Relaxed structures: Bi2Te3 on TiNBr

In the stack, the two sheets are strained by up to about 3% to share a cell.

The stack (Bi26Br32N32Te39Ti32), relaxed in r2SCAN+rVV10:
161
Lattice="15.6505 0 0 -7.755 13.594 0 0 0 30.6121" pbc="T T F"
Br 3.912 0 7.009
Br 11.738 0 7.009
Br 0.987 1.699 7.009
Br 8.812 1.699 7.009
Br -1.939 3.398 7.008
Br 5.886 3.399 7.008
Br 2.961 5.098 7.009
Br 10.786 5.098 7.009
Br 0.035 6.797 7.009
Br 7.86 6.798 7.009
Br -2.891 8.496 7.01
Br 4.935 8.496 7.01
Br -5.816 10.195 7.009
Br 2.009 10.195 7.009
Br -0.917 11.894 7.01
Br 6.908 11.895 7.01
Ti 2.449 0.85 8.989
Ti 10.276 0.849 8.99
Ti -0.476 2.549 8.99
Ti 7.349 2.549 8.988
Ti 4.422 4.249 8.989
Ti 12.25 4.248 8.989
Ti 1.499 5.947 8.99
Ti 9.322 5.949 8.989
Ti -1.427 7.647 8.99
Ti 6.397 7.647 8.99
Ti -4.354 9.346 8.99
Ti 3.472 9.346 8.99
Ti 0.546 11.045 8.99
Ti 8.371 11.045 8.99
Ti -2.379 12.743 8.989
Ti 5.445 12.744 8.99
N 6.363 0.849 9.399
N 14.187 0.849 9.403
N 11.264 2.547 9.399
N 3.434 2.55 9.4
N 0.512 4.247 9.402
N 8.335 4.249 9.398
N -2.414 5.947 9.4
N 5.41 5.948 9.403
N 2.486 7.646 9.404
N 10.31 7.648 9.403
N -0.441 9.346 9.404
N 7.385 9.346 9.405
N -3.366 11.045 9.404
N 4.458 11.045 9.405
N -6.293 12.745 9.402
N 1.533 12.744 9.404
N 3.912 -0.001 10.077
N 11.738 0 10.079
N 0.986 1.699 10.079
N 8.812 1.699 10.078
N -1.938 3.399 10.078
N 5.886 3.399 10.077
N 2.961 5.098 10.08
N 10.786 5.098 10.077
N 0.036 6.798 10.077
N 7.86 6.798 10.079
N -2.89 8.497 10.08
N 4.935 8.496 10.079
N -5.816 10.195 10.079
N 2.009 10.196 10.078
N -0.917 11.894 10.08
N 6.908 11.894 10.079
Ti 0 0 10.489
Ti 7.826 0 10.487
Ti 4.899 1.699 10.481
Ti 12.725 1.699 10.488
Ti 1.973 3.398 10.489
Ti 9.799 3.399 10.48
Ti -0.952 5.098 10.485
Ti 6.872 5.098 10.485
Ti -3.878 6.797 10.486
Ti 3.947 6.797 10.492
Ti 1.022 8.496 10.489
Ti 8.847 8.497 10.491
Ti -1.904 10.195 10.492
Ti 5.922 10.196 10.492
Ti -4.829 11.895 10.488
Ti 2.996 11.894 10.491
Br 6.353 0.855 12.458
Br 14.185 0.851 12.479
Br 3.433 2.539 12.467
Br 11.263 2.559 12.463
Br 8.339 4.242 12.455
Br 0.514 4.253 12.476
Br -2.404 5.949 12.461
Br 5.413 5.941 12.479
Br 2.49 7.649 12.476
Br 10.315 7.64 12.475
Br -0.434 9.344 12.478
Br 7.383 9.346 12.481
Br -3.372 11.049 12.478
Br 4.458 11.045 12.479
Br -6.301 12.742 12.469
Br 1.531 12.749 12.48
Te -0.273 2.608 16.039
Te 3.95 3.666 16.049
Te 0.944 6.791 16.038
Te 5.169 7.845 16.035
Te 9.387 8.892 16.045
Te -2.046 9.928 16.047
Te 2.176 10.97 16.036
Te 6.4 12.021 16.033
Te -5.025 13.072 16.047
Te 6.948 0.515 16.064
Te 11.157 1.553 16.055
Te 8.16 4.711 16.068
Te 12.37 5.745 16.058
Bi 0.308 0.169 17.77
Bi 4.527 1.216 17.778
Bi 8.749 2.26 17.784
Bi 12.968 3.304 17.777
Bi 1.533 4.353 17.772
Bi 5.751 5.402 17.778
Bi 9.973 6.447 17.781
Bi -1.456 7.49 17.775
Bi 2.762 8.536 17.768
Bi 6.979 9.583 17.77
Bi -4.451 10.627 17.774
Bi -0.23 11.668 17.776
Bi 3.987 12.714 17.772
Te 13.557 0.865 19.833
Te 2.125 1.913 19.834
Te 6.345 2.961 19.836
Te 10.565 4.006 19.836
Te -0.868 5.049 19.834
Te 3.349 6.096 19.838
Te 7.568 7.144 19.84
Te -3.862 8.189 19.837
Te 0.356 9.23 19.836
Te 4.575 10.276 19.837
Te 8.794 11.324 19.836
Te -2.636 12.371 19.835
Te 1.584 13.415 19.833
Bi 6.933 0.518 21.895
Bi 11.152 1.565 21.896
Bi -0.279 2.61 21.895
Bi 3.939 3.656 21.894
Bi 8.157 4.702 21.894
Bi -3.273 5.748 21.894
Bi 0.947 6.794 21.894
Bi 5.166 7.839 21.893
Bi 9.384 8.884 21.893
Bi -2.048 9.929 21.894
Bi 2.172 10.975 21.896
Bi 6.391 12.02 21.894
Bi -5.041 13.066 21.895
Te 0.304 0.169 23.623
Te 4.525 1.215 23.623
Te 8.745 2.26 23.622
Te 12.962 3.306 23.622
Te 1.531 4.351 23.623
Te 5.75 5.397 23.623
Te 9.97 6.443 23.623
Te -1.463 7.489 23.623
Te 2.755 8.535 23.623
Te 6.975 9.581 23.623
Te -4.456 10.627 23.623
Te -0.238 11.672 23.622
Te 3.981 12.717 23.622
